Relaxed crystal structures

Hg2CdZnPo4 (I-42m), relaxed in r2SCAN+rVV10:
{"group": "I-42m", "cell": {"a": 6.617, "c": 13.179}, "sites": [["Hg", "4d", 0, 0.5, 0.25], ["Zn", "2a", 0, 0, 0], ["Cd", "2b", 0, 0, 0.5], ["Po", "8i", 0.2383, 0.2383, 0.1193]]}

MgCd2ZnPo4 (I-42m), relaxed in r2SCAN+rVV10:
{"group": "I-42m", "cell": {"a": 6.593, "c": 13.114}, "sites": [["Cd", "4d", 0, 0.5, 0.25], ["Zn", "2a", 0, 0, 0], ["Mg", "2b", 0, 0, 0.5], ["Po", "8i", 0.2407, 0.2407, 0.1188]]}

CaCd2ZnPo4 (I-42m), relaxed in r2SCAN+rVV10:
{"group": "I-42m", "cell": {"a": 6.872, "c": 12.864}, "sites": [["Cd", "4d", 0, 0.5, 0.25], ["Zn", "2a", 0, 0, 0], ["Ca", "2b", 0, 0, 0.5], ["Po", "8i", 0.2257, 0.2257, 0.1251]]}

Mg2HgZnPo4 (I-42m), relaxed in r2SCAN+rVV10:
{"group": "I-42m", "cell": {"a": 6.576, "c": 13.088}, "sites": [["Mg", "4d", 0, 0.5, 0.25], ["Zn", "2a", 0, 0, 0], ["Hg", "2b", 0, 0, 0.5], ["Po", "8i", 0.2368, 0.2368, 0.123]]}

Mg2HgZnPo4 (I-4), relaxed in r2SCAN+rVV10:
{"group": "I-4", "cell": {"a": 6.565, "c": 13.142}, "sites": [["Zn", "2a", 0, 0, 0], ["Mg", "2b", 0, 0, 0.5], ["Hg", "2c", 0, 0.5, 0.25], ["Mg", "2d", 0, 0.5, 0.75], ["Po", "8g", 0.2444, 0.237, 0.1194]]}

Mg2HgZnPo4 (Pmn21), relaxed in r2SCAN+rVV10:
{"group": "Pmn2_1", "cell": {"a": 9.274, "b": 8.016, "c": 7.624}, "sites": [["Mg", "4b", 0.2503, 0.3306, 0.002], ["Hg", "2a", 0, 0.8369, 0.0034], ["Zn", "2a", 0, 0.1687, 0.501], ["Po", "4b", 0.2383, 0.331, 0.3786], ["Po", "2a", 0, 0.8475, 0.3866], ["Po", "2a", 0, 0.1743, 0.8589]]}
